Relaxed structures: R-3m AgInO2(01-12) on Fm-3m CaO(100)

1 cell of AgInO2(01-12) on 2 of CaO(100), with [2-1-10] along [011]; the film is strained by +3.5% and +3.0% in the plane and −3.2% along its normal. The learned potential PET-MAD placed the film on the substrate, for up to three pairs of terminations. DFT then relaxed up to 6 Å on each side of the interface, with the rest of the substrate held and the rest of the film rigid, and the same atoms of each slab alone.

The interface (9 Ag, 16 Ca, 9 In and 34 O atoms), relaxed in r2SCAN+rVV10:
68
Lattice="3.3892 0 0 0 6.7783 0 0 0 53.76" pbc="T T F"
Ca 1.695 1.692 6.696
O 3.389 3.386 6.727
Ca 1.695 5.081 6.696
O 3.389 6.775 6.727
O 1.694 1.694 9.072
Ca 0.001 3.388 9.062
O 1.694 5.084 9.072
Ca 0.001 6.777 9.062
O 0 0 11.454
Ca 1.695 1.695 11.454
O 0 3.389 11.454
Ca 1.695 5.084 11.454
Ca 0 0 13.85
O 1.695 1.695 13.85
Ca 0 3.389 13.85
O 1.695 5.084 13.85
O 0 0 16.247
Ca 1.695 1.695 16.247
O 0 3.389 16.247
Ca 1.695 5.084 16.247
Ca 0 0 18.643
O 1.695 1.695 18.643
Ca 0 3.389 18.643
O 1.695 5.084 18.643
Ca 1.695 1.683 21.006
O 0.001 3.414 21.024
Ca 1.695 5.096 21.044
O 0.001 6.76 21.05
O 1.695 1.683 23.289
Ca 0.001 3.303 23.384
Ca 0.001 0.074 23.481
O 1.696 5.131 23.522
O 0.002 3.69 25.622
In 1.696 4.961 25.728
O 0.002 6.4 26.039
Ag 0.002 1.717 26.183
O 1.697 4.867 27.9
In 0.002 6.163 28.275
Ag 1.697 2.823 28.415
O 1.697 0.745 28.77
O 0.002 5.825 30.392
In 1.697 0.362 30.913
Ag 0.004 3.751 30.909
O 0.004 1.68 31.436
O 1.696 6.664 33.022
In 0.003 1.202 33.544
Ag 1.699 4.59 33.54
O 1.698 2.519 34.066
O 0.002 0.725 35.653
In 1.697 2.041 36.175
Ag 0.004 5.43 36.17
O 0.004 3.358 36.697
O 1.696 1.565 38.283
In 0.003 2.881 38.805
Ag 1.699 6.269 38.801
O 1.698 4.198 39.327
O 0.002 2.404 40.914
Ag 0.004 0.33 41.432
In 1.697 3.72 41.436
O 0.004 5.037 41.958
O 1.698 3.333 43.569
Ag 1.701 1.279 43.975
In 0.003 4.656 44.073
O 1.698 6.01 44.444
O 0.004 4.411 46.247
Ag 0.007 2.289 46.543
In 1.698 5.879 46.579
O 0.004 0.252 47.085

The strained slab of R-3m AgInO2(01-12) alone (9 Ag, 9 In and 18 O atoms), relaxed in r2SCAN+rVV10:
36
Lattice="3.3892 0 0 0 6.7783 0 0 0 35.84" pbc="T T F"
O 0.004 3.833 7.022
In 1.699 4.985 7.518
Ag 0.005 1.799 7.569
O 0.005 6.453 7.846
O 1.699 4.85 9.644
In 0.005 6.205 10.022
Ag 1.7 2.806 10.115
O 1.699 0.753 10.518
O 0.004 5.833 12.136
In 1.7 0.371 12.658
Ag 0.007 3.759 12.654
O 0.006 1.688 13.18
O 1.699 6.672 14.767
In 0.005 1.21 15.288
Ag 1.701 4.599 15.284
O 1.701 2.527 15.811
O 0.004 0.733 17.397
In 1.7 2.049 17.919
Ag 0.007 5.438 17.915
O 0.006 3.367 18.441
O 1.699 1.573 20.028
In 0.005 2.889 20.55
Ag 1.701 6.278 20.546
O 1.701 4.206 21.072
O 0.004 2.412 22.659
Ag 0.007 0.339 23.176
In 1.7 3.728 23.18
O 0.006 5.045 23.702
O 1.7 3.341 25.313
Ag 1.703 1.288 25.72
In 0.006 4.664 25.818
O 1.701 6.018 26.189
O 0.006 4.42 27.991
Ag 0.009 2.297 28.287
In 1.7 5.887 28.323
O 0.006 0.26 28.83
